Relaxed surfaces of Be4TeSe3 (P-43m)

Miller indices refer to the conventional cell with roughly a = 5.3 Å. A slab's termination, or an adsorbate's site, needn't be the most stable one. Unless it was free, the lattice is the bulk crystal's, which may come from another functional.

A (110) slab (12 Be, 9 Se and 3 Te atoms), relaxed in r2SCAN+rVV10 with the first 8 atoms held:
24
Lattice="5.2766 0 0 0 7.4623 0 0 0 23.6621" pbc="T T F"
Se 2.638 1.866 10.935
Be 1.372 3.731 10.861
Se 2.638 5.597 10.935
Be 1.372 0 11.01
Se 0 0 12.801
Be 3.905 1.791 12.801
Te 0 3.731 12.801
Be 3.905 5.671 12.801
Se 2.714 1.926 7.133
Se 2.714 5.536 7.133
Be 1.816 0 7.565
Be 1.624 3.731 7.647
Te 5.268 0 9.033
Be 3.888 1.951 9.031
Be 3.888 5.512 9.031
Se 5.257 3.731 9.072
Se 2.618 1.847 14.649
Se 2.618 5.615 14.649
Be 1.311 0 14.707
Be 1.369 3.731 14.786
Be 4.266 1.929 16.059
Be 4.266 5.533 16.059
Se 0.035 3.731 16.581
Te 0.087 0 16.831

A (210) slab (40 Be, 30 Se and 10 Te atoms), relaxed in r2SCAN+rVV10:
80
Lattice="10.5533 0 0 0 11.7989 0 0 0 26.0589" pbc="T T F"
Se 0.043 3.433 7.023
Se 2.69 9.545 7.011
Te 5.479 7.162 7.892
Te 0.043 7.108 7.978
Be 1.751 11.056 8.034
Be 9.667 4.946 8.064
Se 7.929 1.15 8.201
Se 2.708 1.168 8.264
Be 3.784 5.856 8.463
Be 1.241 2.789 8.615
Be 3.785 8.882 8.65
Be 6.129 0.442 8.921
Be 7.14 2.822 9.23
Be 9.526 8.697 9.275
Se 10.52 10.635 9.428
Se 7.965 4.764 9.52
Se 2.499 4.715 9.577
Se 5.148 10.559 9.608
Be 6.567 6.507 9.988
Be 1.223 6.56 10.044
Be 3.721 0.477 10.067
Be 9.128 0.502 10.061
Te 5.251 2.366 10.624
Se 2.61 8.26 10.599
Se 7.869 8.263 10.642
Te 10.537 2.334 10.67
Be 1.347 10.059 11.148
Be 6.62 10.071 11.241
Be 9.193 4.188 11.325
Be 3.837 4.275 11.288
Se 5.257 5.92 11.768
Se 10.509 5.925 11.844
Se 2.571 0.008 11.903
Se 7.891 11.797 11.888
Be 3.854 7.607 12.347
Be 9.128 7.6 12.416
Be 1.308 1.737 12.541
Be 6.624 1.724 12.542
Se 2.611 3.54 13.018
Se 7.888 3.54 13.041
Te 10.515 9.457 12.997
Te 5.238 9.422 13.062
Be 6.585 5.342 13.517
Be 1.348 5.355 13.517
Be 3.852 11.278 13.643
Be 9.131 11.271 13.712
Se 5.233 1.154 14.215
Se 2.614 7.082 14.171
Se 7.847 7.071 14.156
Se 10.534 1.159 14.291
Be 3.916 2.892 14.734
Be 9.114 2.804 14.771
Be 1.343 8.807 14.818
Be 6.623 8.819 14.911
Te 5.26 4.745 15.389
Te 10.528 4.713 15.435
Se 2.592 10.615 15.417
Se 7.886 10.618 15.46
Be 6.5 0.519 16.015
Be 3.852 6.578 15.998
Be 8.998 6.602 15.992
Be 1.29 0.572 16.071
Se 2.689 2.316 16.539
Se 7.775 2.365 16.482
Se 10.424 8.319 16.451
Se 5.243 8.243 16.63
Be 1.863 4.258 16.829
Be 4.249 10.181 16.784
Be 0.853 6.637 17.138
Be 6.518 4.291 17.444
Be 9.062 9.996 17.409
Be 9.061 1.223 17.596
Se 7.985 5.912 17.795
Se 2.653 5.93 17.858
Be 4.39 2.134 17.995
Be 7.027 7.822 18.025
Te 5.32 11.771 18.081
Te 0.202 11.717 18.166
Se 5.319 3.646 19.036
Se 7.967 9.333 19.048

A (331) slab (36 Be, 27 Se and 9 Te atoms), relaxed in r2SCAN+rVV10 with the first 24 atoms held:
72
Lattice="7.4623 0 0 3.7311 16.2637 0 0 0 24.3072" pbc="T T F"
Be 1.94 7.225 10.81
Be 5.522 7.225 10.81
Be 7.462 15.476 10.762
Be 3.731 15.442 10.906
Se 1.866 0.428 11.124
Se 5.597 0.428 11.124
Se 3.731 8.56 11.124
Te 7.462 8.56 11.124
Be 3.731 4.348 11.972
Be 5.522 12.361 12.02
Be 9.402 12.361 12.02
Be 7.462 4.314 12.117
Se 1.866 5.564 12.335
Se 5.597 5.564 12.335
Se 3.731 13.696 12.335
Te 7.462 13.696 12.335
Be 1.791 1.233 13.231
Be 5.671 1.233 13.231
Be 3.731 9.484 13.183
Be 7.462 9.45 13.327
Te 3.731 2.568 13.546
Se 7.462 2.568 13.546
Se 5.597 10.7 13.546
Se 9.328 10.7 13.546
Te 3.731 9.585 7.159
Se 1.922 1.344 7.406
Se 5.54 1.344 7.406
Se 7.462 9.46 7.387
Be 7.462 0.4 7.633
Be 3.731 0.21 7.66
Be 5.654 8.371 7.668
Be 9.271 8.371 7.668
Te 3.731 14.438 8.361
Se 1.9 6.39 8.567
Se 5.562 6.39 8.567
Se 7.462 14.493 8.592
Be 3.731 5.227 8.817
Be 7.462 5.399 8.814
Be 5.682 13.33 8.917
Be 9.243 13.33 8.917
Be 7.462 10.294 9.5
Be 1.954 2.036 9.565
Be 5.508 2.036 9.565
Be 3.731 10.216 9.58
Se 3.731 3.382 9.853
Te 7.462 3.374 9.858
Se 5.59 11.472 9.892
Se 9.334 11.472 9.892
Be 1.784 6.33 14.599
Be 5.679 6.33 14.599
Be 3.731 14.595 14.586
Se 7.462 7.686 14.737
Be 7.462 14.56 14.673
Se 5.589 15.839 14.702
Se 9.336 15.839 14.702
Te 3.731 7.692 14.775
Be 7.462 3.55 15.822
Be 5.672 11.654 15.814
Be 9.253 11.654 15.814
Be 3.731 3.595 15.874
Se 1.834 4.743 16.032
Se 5.628 4.743 16.032
Se 7.462 12.892 16.025
Te 3.731 12.972 16.255
Be 1.929 0.882 16.473
Be 5.533 0.882 16.473
Be 7.462 9.02 16.5
Be 3.731 9.195 16.611
Se 3.731 1.761 17.191
Se 5.656 9.926 17.238
Se 9.269 9.926 17.238
Te 7.462 1.72 17.477

A (211) slab (20 Be, 15 Se and 5 Te atoms), relaxed in r2SCAN+rVV10 with the first 12 atoms held:
40
Lattice="7.4623 0 0 0 9.1394 0 0 0 25.0737" pbc="T T F"
Be 1.791 2.255 11.438
Be 5.671 2.255 11.438
Se 1.866 0 11.481
Se 5.597 0 11.481
Se 0 3.046 12.558
Te 3.731 3.046 12.558
Be 0 5.301 12.644
Be 3.731 5.422 12.558
Se 1.866 6.093 13.635
Se 5.597 6.093 13.635
Be 1.94 8.347 13.593
Be 5.522 8.347 13.593
Se 5.665 6.015 7.102
Be 5.72 8.016 7.698
Te 3.588 8.997 7.989
Se 0.053 9.126 8.257
Be 3.763 2.019 8.724
Be 7.363 2.02 8.71
Be 5.532 5.368 9.078
Se 1.852 3.018 9.256
Se 5.573 3.064 9.309
Be 1.996 5.141 9.759
Be 3.706 8.39 10.348
Se 3.785 6.108 10.413
Te 7.449 6.092 10.381
Be 0.012 8.503 10.373
Se 3.722 0.001 14.706
Be 0.066 2.52 14.691
Te 0.009 0 14.812
Be 3.611 2.286 14.831
Se 5.57 3.109 15.699
Be 1.806 5.291 15.777
Se 1.82 3.045 15.862
Be 5.621 5.419 15.865
Be 6.228 1.372 16.634
Be 4.16 8.197 16.628
Be 6.994 7.901 16.84
Se 7.459 5.882 16.954
Te 3.658 6.017 17.162
Se 5.625 9.085 18.024

A (110) slab (24 Be, 18 Se and 6 Te atoms), relaxed in r2SCAN+rVV10:
48
Lattice="7.4623 0 0 0 10.5533 0 0 0 25.6019" pbc="T T F"
Se 1.922 7.904 7.137
Se 5.54 7.904 7.137
Be 0 8.727 7.581
Be 3.731 8.912 7.665
Te 0 5.142 8.795
Te 0 0.19 8.859
Se 3.731 5.286 8.971
Be 1.935 6.547 8.975
Be 5.528 6.547 8.975
Se 3.731 0.097 9.069
Be 1.956 1.204 9.584
Be 5.506 1.204 9.584
Be 3.731 4.07 10.758
Be 0 4.066 10.884
Se 1.834 7.976 10.874
Se 5.629 7.976 10.874
Be 3.731 9.161 10.949
Se 1.866 2.763 11.012
Se 5.596 2.763 11.012
Be 0 9.263 11.02
Be 1.78 6.745 12.731
Be 5.682 6.745 12.731
Se 0 0.09 12.817
Te 3.731 0.084 12.827
Se 0 5.366 12.785
Te 3.731 5.361 12.775
Be 1.78 1.468 12.87
Be 5.682 1.468 12.87
Be 0 3.986 14.582
Se 1.866 8.039 14.59
Se 5.596 8.039 14.59
Se 1.834 2.699 14.727
Se 5.629 2.699 14.727
Be 3.731 3.885 14.652
Be 0 9.343 14.718
Be 3.731 9.347 14.844
Be 1.956 6.481 16.018
Be 5.506 6.481 16.018
Se 3.731 5.374 16.532
Se 3.731 0.01 16.631
Be 1.935 1.271 16.627
Be 5.528 1.271 16.627
Te 0 5.467 16.743
Te 0 10.418 16.807
Be 3.731 3.636 17.937
Be 0 3.451 18.021
Se 1.922 2.628 18.465
Se 5.54 2.628 18.465
